Relaxed structures from a DFT study of interstitial vanadium inside the layer in free-standing monolayer 2H-MoTe2

They can include metastable forms and reference structures, such as a clean host or a free molecule. Learned potentials proposed many of the starting structures, and made any amorphous part.

A slab (Mo36Te72V, net moment 3 μB), relaxed in HSE06:
109
Lattice="21.0747 0 0 -10.5374 18.2512 0 0 0 20" pbc="T T F"
Te 1.763 5.25 8.125
Te -1.761 5.258 8.124
Te -6.912 14.147 8.149
Te 6.901 14.135 8.146
Te 5.104 17.144 8.113
Te -5.116 17.155 8.123
Te 7.026 2.017 8.215
Te 10.539 2.037 8.207
Te 14.059 2.017 8.216
Te 0.009 2.237 8.178
Te 5.261 5.071 8.217
Te 8.779 5.073 8.219
Te 12.298 5.072 8.22
Te 15.82 5.064 8.217
Te 7.034 8.111 8.205
Te 10.538 8.122 8.216
Te 14.042 8.112 8.206
Te -3.531 8.153 8.214
Te 0.003 8.19 8.208
Te 3.533 8.151 8.211
Te -5.256 11.143 8.207
Te 5.255 11.136 8.206
Te -1.747 11.162 8.197
Te 1.747 11.16 8.197
Te 8.772 11.165 8.218
Te 12.302 11.168 8.219
Te -3.457 14.159 8.208
Te -0.001 14.179 8.196
Te 3.453 14.151 8.207
Te 8.664 17.125 8.217
Te -8.689 17.161 8.241
Te -1.722 17.227 8.21
Te 1.722 17.227 8.214
Te 3.46 1.979 8.31
Te 17.641 1.962 8.31
Te 10.536 14.244 8.278
Mo 10.538 0.013 10
V 1.479 0.837 10
Mo 19.631 0.817 10
Mo 5.285 3.047 10
Mo 8.785 3.036 10
Mo 12.3 3.032 10
Mo 15.804 3.037 10
Mo -1.698 3.408 10
Mo 1.725 3.392 10
Mo -3.504 6.122 10
Mo 3.505 6.129 10
Mo 7.016 6.093 10
Mo 10.539 6.09 10
Mo 14.065 6.087 10
Mo -0.001 6.174 10
Mo 5.287 9.128 10
Mo 8.772 9.128 10
Mo 12.302 9.128 10
Mo 15.788 9.13 10
Mo -1.76 9.162 10
Mo 1.767 9.162 10
Mo -3.488 12.141 10
Mo 3.49 12.138 10
Mo -6.983 12.168 10
Mo 0.001 12.166 10
Mo 6.98 12.164 10
Mo 10.535 12.152 10
Mo -8.576 15.079 10
Mo 8.558 15.069 10
Mo -5.18 15.182 10
Mo -1.722 15.19 10
Mo 1.725 15.187 10
Mo 5.178 15.181 10
Mo -6.752 18.025 9.999
Mo 6.733 17.98 10
Mo -3.473 18.225 10
Mo 3.488 18.224 10
Te 3.46 1.979 11.689
Te 17.641 1.963 11.69
Te 10.536 14.244 11.722
Te 7.026 2.017 11.784
Te 10.539 2.037 11.793
Te 14.059 2.017 11.784
Te 0.009 2.237 11.821
Te 5.261 5.071 11.783
Te 8.779 5.073 11.781
Te 12.298 5.072 11.78
Te 15.82 5.064 11.782
Te 7.034 8.111 11.795
Te 10.538 8.122 11.784
Te 14.042 8.112 11.794
Te -3.531 8.153 11.785
Te 0.003 8.19 11.792
Te 3.533 8.151 11.789
Te -5.256 11.143 11.793
Te 5.255 11.136 11.794
Te -1.747 11.162 11.803
Te 1.747 11.16 11.803
Te 8.772 11.165 11.782
Te 12.302 11.168 11.781
Te -3.457 14.159 11.792
Te -0.001 14.179 11.803
Te 3.453 14.151 11.793
Te 8.664 17.125 11.783
Te -8.688 17.161 11.759
Te -1.722 17.227 11.789
Te 1.722 17.227 11.786
Te -1.761 5.258 11.876
Te 1.763 5.25 11.875
Te -6.912 14.147 11.85
Te 6.901 14.135 11.853
Te 5.104 17.144 11.887
Te -5.117 17.155 11.876

A slab (Mo36Te72V, net moment 3 μB), relaxed in HSE06:
109
Lattice="21.0747 0 0 -10.5374 18.2512 0 0 0 20" pbc="T T F"
Te -1.751 5.249 8.095
Te 10.644 14.131 8.118
Te -8.651 17.134 8.102
Te 5.082 17.164 8.092
Te 3.524 2.003 8.217
Te 7.022 2.034 8.205
Te 10.509 2.033 8.209
Te 14.012 2.005 8.233
Te 1.749 5.099 8.217
Te 5.26 5.072 8.223
Te 8.772 5.076 8.21
Te 12.29 5.072 8.221
Te 15.809 5.099 8.214
Te 3.52 8.125 8.198
Te 7.027 8.123 8.223
Te 10.537 8.103 8.206
Te 14.052 8.111 8.203
Te -3.519 8.157 8.217
Te 0.017 8.165 8.215
Te 12.314 11.121 8.219
Te -5.252 11.15 8.199
Te -1.755 11.168 8.199
Te 1.759 11.167 8.217
Te 5.271 11.163 8.211
Te 8.805 11.156 8.209
Te -6.975 14.157 8.22
Te -3.501 14.183 8.201
Te -0.028 14.192 8.209
Te 3.437 14.168 8.155
Te -5.235 17.224 8.212
Te -1.781 17.234 8.202
Te 1.664 17.219 8.198
Te 0.021 2.027 8.276
Te 17.536 2.08 8.25
Te 7.003 14.222 8.296
Te 8.732 17.154 8.321
Mo 7.033 0.01 10
Mo 10.487 -0.001 10
V 19.281 1.013 10
Mo 5.273 3.025 10
Mo 8.764 3.049 10
Mo 12.26 3.035 10
Mo 1.813 3.076 10
Mo 15.755 3.083 10
Mo -1.752 3.431 10
Mo -3.482 6.132 10
Mo -0.028 6.14 10
Mo 3.502 6.115 10
Mo 7.024 6.088 10
Mo 10.527 6.086 10
Mo 14.057 6.102 10
Mo -5.282 9.145 10
Mo 1.785 9.145 10
Mo 5.253 9.136 10
Mo 8.802 9.135 10
Mo 12.298 9.095 10
Mo -1.751 9.167 10
Mo -6.994 12.133 10
Mo 7.039 12.12 10
Mo -3.504 12.165 10
Mo -0.014 12.172 10
Mo 3.508 12.203 10
Mo 10.571 12.171 10
Mo 9.013 15.011 10
Mo -8.736 15.174 10
Mo -5.229 15.195 10
Mo -1.772 15.21 10
Mo 1.723 15.2 10
Mo 5.068 15.206 10
Mo -10.228 18.041 10
Mo 6.588 18.149 10
Mo -7.008 18.191 10
Mo 3.413 18.171 10
Te 0.021 2.027 11.724
Te 17.536 2.08 11.75
Te 7.003 14.222 11.704
Te 8.732 17.154 11.679
Te 3.524 2.003 11.782
Te 7.022 2.034 11.795
Te 10.509 2.033 11.79
Te 14.011 2.005 11.767
Te 1.749 5.099 11.783
Te 5.26 5.072 11.776
Te 8.772 5.076 11.79
Te 12.29 5.072 11.779
Te 15.809 5.099 11.786
Te 3.52 8.125 11.802
Te 7.027 8.123 11.777
Te 10.537 8.103 11.794
Te 14.052 8.111 11.797
Te -3.519 8.157 11.783
Te 0.017 8.165 11.784
Te 12.314 11.121 11.781
Te -5.252 11.15 11.801
Te -1.755 11.168 11.801
Te 1.758 11.167 11.783
Te 5.271 11.163 11.788
Te 8.805 11.156 11.791
Te -6.975 14.157 11.78
Te -3.501 14.183 11.798
Te -0.028 14.191 11.79
Te 3.437 14.168 11.844
Te -5.235 17.224 11.788
Te -1.781 17.234 11.797
Te 1.664 17.219 11.802
Te -1.751 5.249 11.905
Te 10.644 14.131 11.882
Te -8.651 17.134 11.898
Te 5.082 17.164 11.908

A slab (Mo36Te72V, charge -1, net moment 2 μB), relaxed in r2SCAN+rVV10:
109
Lattice="21.2375 0 0 -10.6187 18.3922 0 0 0 20" pbc="T T F"
Te -1.759 5.281 8.091
Te -8.689 17.287 8.09
Te 5.149 17.273 8.071
Te 3.557 2.023 8.208
Te 7.091 2.039 8.203
Te 10.611 2.038 8.202
Te 14.144 2.013 8.207
Te 1.764 5.126 8.209
Te 5.307 5.103 8.218
Te 8.852 5.108 8.205
Te 12.398 5.099 8.219
Te 15.94 5.132 8.21
Te -3.549 8.218 8.207
Te 0.013 8.219 8.207
Te 3.546 8.179 8.202
Te 7.084 8.17 8.206
Te 10.619 8.17 8.207
Te 14.156 8.18 8.201
Te -5.3 11.24 8.196
Te 1.76 11.239 8.195
Te 5.304 11.227 8.202
Te 8.85 11.247 8.218
Te 12.396 11.228 8.201
Te -1.77 11.25 8.198
Te -7.04 14.267 8.206
Te -3.526 14.292 8.198
Te -0.017 14.291 8.198
Te 3.497 14.262 8.205
Te 7.047 14.302 8.211
Te 10.651 14.298 8.211
Te 1.719 17.349 8.209
Te -5.259 17.352 8.208
Te -1.77 17.355 8.194
Te 0.007 2.042 8.266
Te 17.696 2.077 8.267
Te 8.879 17.345 8.267
V 19.416 0.984 10
Mo 5.324 3.043 10
Mo 12.379 3.037 10
Mo 1.828 3.092 10
Mo 8.851 3.065 10
Mo 15.862 3.096 10
Mo -1.787 3.463 10
Mo 3.533 6.148 10
Mo 7.086 6.129 10
Mo 10.619 6.128 10
Mo -3.504 6.184 10
Mo -0.019 6.185 10
Mo 14.171 6.152 10
Mo -5.323 9.218 10
Mo -1.769 9.228 10
Mo 1.786 9.217 10
Mo 5.313 9.19 10
Mo 8.851 9.192 10
Mo 12.39 9.191 10
Mo -7.062 12.232 10
Mo 3.521 12.228 10
Mo -3.534 12.259 10
Mo -0.007 12.258 10
Mo 7.053 12.257 10
Mo 10.647 12.255 10
Mo 8.849 15.249 10
Mo -8.775 15.325 10
Mo -5.277 15.303 10
Mo -1.771 15.316 10
Mo 1.734 15.299 10
Mo 5.23 15.318 10
Mo -10.277 18.17 10
Mo 6.693 18.153 10
Mo -7.037 18.343 10
Mo 3.503 18.331 10
Mo -3.507 18.387 10
Mo -0.034 18.386 10
Te 0.007 2.042 11.734
Te 17.696 2.077 11.733
Te 8.879 17.345 11.733
Te 3.557 2.023 11.793
Te 7.091 2.039 11.798
Te 10.611 2.038 11.798
Te 14.144 2.013 11.793
Te 1.764 5.126 11.791
Te 5.307 5.103 11.783
Te 8.852 5.108 11.796
Te 12.398 5.099 11.781
Te 15.94 5.132 11.79
Te -3.549 8.218 11.793
Te 0.013 8.219 11.793
Te 3.546 8.179 11.799
Te 7.084 8.17 11.795
Te 10.619 8.17 11.794
Te 14.156 8.18 11.8
Te -5.3 11.24 11.805
Te 1.76 11.239 11.805
Te 5.304 11.228 11.799
Te 8.85 11.247 11.782
Te 12.396 11.228 11.799
Te -1.77 11.25 11.803
Te -7.04 14.267 11.794
Te -3.526 14.292 11.802
Te -0.017 14.291 11.803
Te 3.497 14.262 11.795
Te 7.047 14.302 11.789
Te 10.651 14.298 11.789
Te 1.719 17.349 11.791
Te -5.259 17.352 11.793
Te -1.77 17.355 11.806
Te -1.759 5.281 11.909
Te -8.689 17.287 11.91
Te 5.149 17.273 11.929

A slab (Mo36Te72V, charge -1), relaxed in r2SCAN+rVV10:
109
Lattice="21.2375 0 0 -10.6187 18.3922 0 0 0 20" pbc="T T F"
Te -1.772 5.321 8.11
Te 1.773 5.293 8.125
Te -5.2 17.289 8.112
Te 5.187 17.276 8.105
Te 7.06 2.023 8.212
Te 10.621 2.036 8.2
Te 14.185 2.021 8.212
Te 0.014 2.273 8.157
Te 5.29 5.094 8.208
Te 8.841 5.091 8.216
Te 12.399 5.092 8.217
Te 15.952 5.093 8.209
Te -3.559 8.226 8.21
Te 3.559 8.215 8.207
Te 7.082 8.158 8.206
Te 10.619 8.155 8.2
Te 14.158 8.161 8.206
Te 0.004 8.267 8.194
Te -5.302 11.237 8.187
Te 5.299 11.225 8.186
Te 8.838 11.219 8.222
Te 12.402 11.219 8.218
Te -1.765 11.258 8.196
Te 1.765 11.254 8.195
Te 10.624 14.246 8.173
Te -7.043 14.284 8.218
Te -3.507 14.27 8.199
Te -0.001 14.295 8.19
Te 3.503 14.261 8.2
Te 7.03 14.265 8.208
Te -8.841 17.31 8.247
Te -1.753 17.354 8.212
Te 1.752 17.353 8.214
Te 3.454 1.973 8.308
Te 17.803 1.98 8.298
Te 8.833 17.259 8.254
Mo 10.619 0.002 10
V 1.43 0.872 10
Mo 19.805 0.89 10
Mo 8.848 3.039 10
Mo 12.397 3.036 10
Mo 5.299 3.057 10
Mo 15.947 3.054 10
Mo 1.734 3.412 10
Mo -1.702 3.474 10
Mo 7.058 6.116 10
Mo 10.62 6.118 10
Mo 14.184 6.117 10
Mo -3.533 6.179 10
Mo -0.007 6.248 10
Mo 3.538 6.177 10
Mo -1.769 9.24 10
Mo 1.777 9.236 10
Mo 5.323 9.21 10
Mo 8.852 9.162 10
Mo 12.387 9.163 10
Mo 15.912 9.218 10
Mo -7.035 12.232 10
Mo -3.532 12.238 10
Mo 3.533 12.23 10
Mo 7.028 12.226 10
Mo 10.624 12.238 10
Mo 0.001 12.27 10
Mo 8.853 15.153 10
Mo 12.371 15.199 10
Mo -5.229 15.32 10
Mo -1.749 15.297 10
Mo 1.75 15.294 10
Mo 5.226 15.312 10
Mo -6.856 18.143 10
Mo 6.831 18.115 10
Mo -3.535 18.356 10
Mo 3.542 18.354 10
Te 3.454 1.973 11.693
Te 17.803 1.98 11.702
Te 8.833 17.259 11.746
Te 7.06 2.023 11.788
Te 10.621 2.036 11.8
Te 14.185 2.021 11.788
Te 0.014 2.273 11.843
Te 5.29 5.094 11.793
Te 8.841 5.092 11.785
Te 12.399 5.092 11.783
Te 15.952 5.093 11.791
Te -3.559 8.226 11.79
Te 3.559 8.215 11.793
Te 7.082 8.158 11.794
Te 10.619 8.155 11.8
Te 14.158 8.161 11.795
Te 0.004 8.267 11.806
Te -5.302 11.237 11.813
Te 5.299 11.225 11.814
Te 8.838 11.219 11.779
Te 12.402 11.219 11.782
Te -1.765 11.258 11.805
Te 1.765 11.254 11.805
Te 10.624 14.246 11.828
Te -7.043 14.284 11.783
Te -3.507 14.27 11.801
Te -0.001 14.295 11.81
Te 3.503 14.261 11.8
Te 7.03 14.265 11.792
Te -8.841 17.31 11.753
Te -1.753 17.354 11.788
Te 1.752 17.353 11.787
Te -1.772 5.321 11.89
Te 1.773 5.293 11.876
Te -5.2 17.289 11.888
Te 5.188 17.276 11.895

A slab (Mo36Te72V, charge -1, net moment 2 μB), relaxed in r2SCAN+rVV10:
109
Lattice="21.2375 0 0 -10.6187 18.3922 0 0 0 20" pbc="T T F"
Te -1.765 5.313 8.115
Te 1.789 5.293 8.11
Te -5.187 17.295 8.111
Te 5.149 17.264 8.106
Te 7.07 2.028 8.208
Te 10.625 2.037 8.203
Te 14.183 1.997 8.218
Te 0.02 2.268 8.179
Te 5.301 5.102 8.211
Te 8.855 5.095 8.216
Te 12.417 5.087 8.215
Te 15.986 5.091 8.233
Te -3.551 8.243 8.192
Te 3.562 8.216 8.207
Te 7.092 8.161 8.203
Te 10.631 8.158 8.205
Te 14.165 8.16 8.206
Te 0.001 8.256 8.215
Te -5.304 11.239 8.194
Te 1.758 11.25 8.189
Te 5.296 11.219 8.19
Te 8.845 11.226 8.222
Te 12.399 11.232 8.216
Te -1.767 11.263 8.19
Te 7.007 14.246 8.19
Te -7.033 14.282 8.202
Te -3.513 14.273 8.2
Te -0.013 14.289 8.19
Te 3.489 14.256 8.21
Te 10.615 14.285 8.197
Te 8.746 17.246 8.23
Te -8.808 17.312 8.234
Te 1.723 17.339 8.197
Te -1.755 17.355 8.21
Te 3.471 1.989 8.308
Te 17.809 1.959 8.298
Mo 19.803 0.834 9.999
V 1.477 0.857 10.001
Mo 8.85 3.042 10
Mo 12.402 3.035 10
Mo 15.951 3.021 10
Mo 5.316 3.062 10.001
Mo 1.75 3.432 10.001
Mo -1.717 3.451 10
Mo 7.073 6.124 10
Mo 10.637 6.115 10
Mo 14.189 6.12 10
Mo -3.479 6.233 10
Mo 0.023 6.209 10
Mo 3.537 6.178 10.001
Mo -5.315 9.213 10
Mo 1.784 9.241 10
Mo 5.332 9.202 10
Mo 8.857 9.168 10
Mo 12.397 9.177 10
Mo -1.788 9.256 10
Mo -7.042 12.245 10
Mo -3.529 12.244 10
Mo 3.521 12.219 10
Mo 7.029 12.229 10
Mo -0.003 12.265 10
Mo 10.625 12.255 10
Mo 8.779 15.167 10
Mo 12.419 15.213 10
Mo -5.24 15.322 10
Mo -1.758 15.3 10
Mo 1.726 15.299 10
Mo 5.237 15.298 10
Mo 6.785 18.122 10
Mo -6.836 18.154 10
Mo 3.498 18.305 10
Mo -3.529 18.363 10
Mo -0.003 18.388 10
Te 3.471 1.989 11.694
Te 17.81 1.958 11.702
Te 7.07 2.028 11.793
Te 10.626 2.037 11.797
Te 14.183 1.997 11.783
Te 0.018 2.267 11.822
Te 5.301 5.102 11.79
Te 8.856 5.095 11.784
Te 12.417 5.087 11.785
Te 15.986 5.091 11.767
Te -3.551 8.243 11.809
Te 3.562 8.216 11.794
Te 7.092 8.161 11.798
Te 10.631 8.158 11.795
Te 14.165 8.16 11.794
Te 0.001 8.256 11.786
Te -5.304 11.239 11.806
Te 5.296 11.219 11.81
Te 8.845 11.226 11.779
Te 12.399 11.231 11.785
Te -1.767 11.263 11.81
Te 1.758 11.25 11.811
Te 7.007 14.246 11.81
Te -7.032 14.282 11.799
Te -3.512 14.273 11.801
Te -0.013 14.289 11.81
Te 3.49 14.256 11.79
Te 10.614 14.285 11.804
Te 8.747 17.246 11.77
Te -8.807 17.312 11.767
Te 1.723 17.338 11.803
Te -1.755 17.355 11.791
Te -1.765 5.313 11.886
Te 1.789 5.293 11.891
Te -5.187 17.295 11.89
Te 5.149 17.264 11.894

A slab (Mo36Te72V, charge -1, net moment 4 μB), relaxed in r2SCAN+rVV10:
109
Lattice="21.2375 0 0 -10.6187 18.3922 0 0 0 20" pbc="T T F"
Te -1.762 5.277 8.116
Te 1.785 5.286 8.122
Te -5.169 17.287 8.114
Te 5.14 17.263 8.106
Te 7.078 2.025 8.208
Te 10.626 2.043 8.202
Te 14.181 2.019 8.208
Te 0.043 2.229 8.157
Te 5.302 5.103 8.212
Te 8.852 5.101 8.215
Te 12.405 5.097 8.217
Te 15.958 5.089 8.208
Te -3.552 8.205 8.208
Te 0.004 8.246 8.203
Te 3.56 8.214 8.203
Te 7.092 8.168 8.202
Te 10.625 8.175 8.211
Te 14.158 8.164 8.202
Te -5.298 11.225 8.202
Te -1.763 11.244 8.19
Te 1.757 11.243 8.191
Te 5.296 11.221 8.201
Te 8.845 11.247 8.212
Te 12.397 11.249 8.213
Te 6.964 14.244 8.153
Te -6.98 14.258 8.151
Te -3.494 14.266 8.203
Te -0.007 14.284 8.192
Te 3.476 14.254 8.198
Te -8.769 17.299 8.224
Te 8.718 17.26 8.179
Te -1.743 17.354 8.203
Te 1.732 17.35 8.206
Te 17.798 1.941 8.327
Te 3.481 1.991 8.307
Te 10.614 14.357 8.269
Mo 10.614 0.001 10
V 1.484 0.834 9.999
Mo 19.816 0.803 9.999
Mo 8.855 3.048 10
Mo 12.403 3.041 10
Mo 5.326 3.059 10
Mo 15.937 3.052 10
Mo -1.704 3.422 9.999
Mo 1.748 3.411 9.999
Mo 7.075 6.132 10
Mo 10.628 6.126 10
Mo 14.186 6.124 10
Mo -3.52 6.164 10
Mo 0.009 6.219 10
Mo 3.538 6.184 10
Mo -1.774 9.232 10
Mo 1.781 9.232 10
Mo 5.328 9.197 10
Mo 8.846 9.194 10
Mo 12.402 9.193 10
Mo 15.915 9.196 10
Mo -3.517 12.233 10
Mo 3.512 12.228 10
Mo 10.62 12.249 10
Mo -7.041 12.259 10
Mo -0.004 12.254 10
Mo 7.04 12.25 10
Mo -8.66 15.212 10
Mo 8.643 15.205 10
Mo -5.234 15.301 10
Mo -1.744 15.304 10
Mo 1.734 15.297 10
Mo 5.211 15.284 10
Mo 6.772 18.106 10
Mo -6.814 18.158 9.999
Mo 3.506 18.347 10
Mo -3.508 18.355 10
Te 17.799 1.942 11.671
Te 3.481 1.99 11.692
Te 10.614 14.358 11.731
Te 7.078 2.025 11.791
Te 10.626 2.043 11.798
Te 14.181 2.019 11.791
Te 0.042 2.229 11.841
Te 5.302 5.103 11.788
Te 8.852 5.101 11.786
Te 12.406 5.097 11.784
Te 15.958 5.088 11.791
Te -3.552 8.204 11.792
Te 0.004 8.246 11.797
Te 3.56 8.214 11.798
Te 7.092 8.168 11.799
Te 10.625 8.175 11.789
Te 14.158 8.164 11.799
Te -5.298 11.225 11.798
Te -1.764 11.244 11.81
Te 1.757 11.243 11.81
Te 5.297 11.221 11.8
Te 8.845 11.247 11.789
Te 12.397 11.249 11.788
Te 6.964 14.245 11.847
Te -6.98 14.259 11.849
Te -3.494 14.266 11.797
Te -0.007 14.284 11.809
Te 3.477 14.254 11.802
Te -8.769 17.299 11.775
Te 8.718 17.261 11.819
Te -1.743 17.354 11.797
Te 1.732 17.35 11.795
Te -1.762 5.276 11.883
Te 1.785 5.285 11.878
Te -5.169 17.287 11.885
Te 5.141 17.264 11.894

A slab (Mo36Te72V, charge -1, net moment 4 μB), relaxed in r2SCAN+rVV10:
109
Lattice="21.2375 0 0 -10.6187 18.3922 0 0 0 20" pbc="T T F"
Te 1.762 5.223 8.123
Te -1.762 5.279 8.101
Te -8.681 17.238 8.068
Te 5.142 17.295 8.092
Te 7.06 2.038 8.206
Te 10.602 2.044 8.196
Te 14.144 2.025 8.209
Te 5.286 5.117 8.206
Te 8.834 5.104 8.215
Te 12.389 5.1 8.217
Te 15.944 5.12 8.213
Te -3.548 8.213 8.202
Te 0.005 8.235 8.211
Te 3.549 8.203 8.21
Te 7.08 8.177 8.204
Te 10.614 8.167 8.207
Te 14.155 8.166 8.199
Te -5.292 11.218 8.196
Te 5.303 11.243 8.199
Te 8.846 11.246 8.213
Te 12.397 11.219 8.206
Te -1.764 11.253 8.194
Te 1.761 11.253 8.192
Te -7.002 14.227 8.179
Te -3.517 14.279 8.202
Te -0.014 14.296 8.193
Te 3.496 14.276 8.205
Te 7.041 14.301 8.209
Te 10.665 14.302 8.239
Te -5.243 17.313 8.153
Te 8.789 17.334 8.238
Te -1.781 17.363 8.208
Te 1.712 17.358 8.208
Te 3.502 1.997 8.285
Te 17.72 2.047 8.274
Te 0.04 2.083 8.301
Mo 10.584 0.01 10
V 19.546 0.937 10
Mo 8.839 3.048 10
Mo 12.369 3.043 10
Mo 5.324 3.083 10
Mo 15.882 3.083 10
Mo 1.808 3.337 10
Mo -1.737 3.45 10
Mo 7.057 6.137 10
Mo 10.611 6.127 10
Mo 14.168 6.139 10
Mo -3.508 6.188 10
Mo -0.002 6.193 10
Mo 3.512 6.158 10
Mo -1.779 9.237 10
Mo 1.779 9.238 10
Mo 5.321 9.212 10
Mo 8.847 9.193 10
Mo 12.392 9.179 10
Mo 15.917 9.198 10
Mo -7.045 12.221 10
Mo -3.528 12.244 10
Mo 3.521 12.243 10
Mo 10.637 12.238 10
Mo -0.004 12.267 10
Mo 7.054 12.259 10
Mo -8.685 15.27 10
Mo -5.278 15.293 10
Mo -1.765 15.311 10
Mo 1.729 15.307 10
Mo 5.228 15.332 10
Mo 8.822 15.273 10
Mo -10.289 17.962 10
Mo -6.972 18.212 10
Mo 6.739 18.178 10
Mo 3.491 18.347 10
Mo -3.56 18.369 10
Te 3.502 1.997 11.715
Te 17.72 2.047 11.726
Te 0.04 2.083 11.7
Te 7.06 2.038 11.794
Te 10.602 2.044 11.804
Te 14.143 2.025 11.791
Te 5.286 5.117 11.794
Te 8.833 5.104 11.785
Te 12.389 5.1 11.783
Te 15.944 5.12 11.787
Te -3.548 8.213 11.798
Te 0.005 8.235 11.789
Te 3.549 8.203 11.79
Te 7.08 8.177 11.796
Te 10.614 8.167 11.793
Te 14.155 8.166 11.8
Te -5.292 11.218 11.804
Te 5.303 11.243 11.801
Te 8.846 11.246 11.787
Te 12.397 11.219 11.794
Te -1.764 11.253 11.806
Te 1.761 11.253 11.807
Te -7.002 14.227 11.821
Te -3.517 14.279 11.798
Te -0.014 14.296 11.807
Te 3.496 14.276 11.795
Te 7.041 14.301 11.791
Te 10.665 14.302 11.76
Te -5.243 17.313 11.847
Te 8.789 17.334 11.762
Te -1.781 17.363 11.792
Te 1.712 17.358 11.792
Te 1.762 5.223 11.877
Te -1.762 5.279 11.9
Te -8.681 17.238 11.932
Te 5.142 17.294 11.908

A slab (Mo36Te72V, charge -1, net moment 2 μB), relaxed in r2SCAN+rVV10:
109
Lattice="21.2375 0 0 -10.6187 18.3922 0 0 0 20" pbc="T T F"
Te -1.753 5.274 8.081
Te -8.7 17.301 8.08
Te 5.149 17.28 8.082
Te 3.568 2.041 8.202
Te 7.092 2.05 8.198
Te 10.606 2.046 8.204
Te 14.124 2.005 8.204
Te 1.782 5.137 8.203
Te 5.32 5.116 8.22
Te 8.861 5.117 8.205
Te 12.406 5.106 8.215
Te 15.966 5.136 8.238
Te -3.541 8.233 8.193
Te 0.013 8.213 8.224
Te 3.551 8.184 8.198
Te 7.092 8.181 8.204
Te 10.628 8.18 8.213
Te 14.164 8.183 8.199
Te -5.299 11.246 8.207
Te 1.76 11.239 8.196
Te 5.305 11.229 8.203
Te 12.399 11.239 8.198
Te -1.769 11.255 8.194
Te 8.854 11.257 8.214
Te -7.031 14.275 8.192
Te -3.527 14.299 8.194
Te -0.026 14.291 8.196
Te 3.487 14.268 8.207
Te 7.03 14.299 8.206
Te 10.66 14.323 8.233
Te 1.71 17.345 8.208
Te -5.271 17.363 8.222
Te -1.776 17.363 8.196
Te 0.033 2.062 8.267
Te 17.67 2.051 8.267
Te 8.839 17.346 8.264
Mo 7.109 0.012 9.999
Mo 10.583 -0.001 9.999
V 19.466 1.022 9.999
Mo 12.372 3.048 10
Mo 1.847 3.111 10
Mo 5.33 3.053 10
Mo 8.845 3.074 10
Mo 15.837 3.07 10
Mo -1.755 3.458 10
Mo 7.097 6.142 10
Mo 10.629 6.13 10
Mo -3.448 6.222 10.001
Mo -0.007 6.15 10.001
Mo 3.54 6.156 10
Mo 14.168 6.16 10
Mo -5.31 9.211 10
Mo -1.783 9.239 10.001
Mo 1.796 9.218 10
Mo 5.315 9.19 10
Mo 8.854 9.206 9.999
Mo 12.405 9.206 9.999
Mo 3.521 12.233 9.999
Mo -7.068 12.254 9.999
Mo -3.525 12.271 10
Mo -0.009 12.259 10
Mo 7.056 12.258 9.998
Mo 10.648 12.257 9.998
Mo -5.281 15.296 9.999
Mo -1.777 15.322 9.999
Mo 1.719 15.298 9.999
Mo 5.223 15.333 9.998
Mo 8.815 15.251 9.998
Mo -8.73 15.359 9.998
Mo -10.275 18.206 9.999
Mo 6.724 18.189 9.999
Mo 3.5 18.316 9.999
Mo -7.068 18.375 9.999
Te 0.032 2.061 11.733
Te 17.67 2.051 11.732
Te 8.839 17.345 11.733
Te 3.568 2.04 11.797
Te 7.092 2.049 11.801
Te 10.606 2.045 11.795
Te 14.124 2.004 11.794
Te 1.782 5.137 11.798
Te 5.32 5.115 11.781
Te 8.861 5.117 11.795
Te 12.406 5.106 11.784
Te 15.965 5.135 11.763
Te -3.542 8.233 11.808
Te 0.013 8.213 11.778
Te 3.552 8.185 11.802
Te 7.092 8.182 11.795
Te 10.628 8.18 11.786
Te 14.163 8.183 11.801
Te -5.3 11.246 11.792
Te 1.76 11.24 11.803
Te 5.305 11.23 11.794
Te 12.398 11.24 11.8
Te -1.769 11.256 11.806
Te 8.854 11.257 11.783
Te -7.031 14.275 11.806
Te -3.527 14.299 11.805
Te -0.026 14.291 11.803
Te 3.488 14.268 11.79
Te 7.03 14.299 11.79
Te 10.66 14.323 11.764
Te 1.71 17.345 11.79
Te -5.271 17.363 11.777
Te -1.776 17.363 11.803
Te -1.754 5.273 11.92
Te -8.7 17.301 11.917
Te 5.15 17.279 11.915
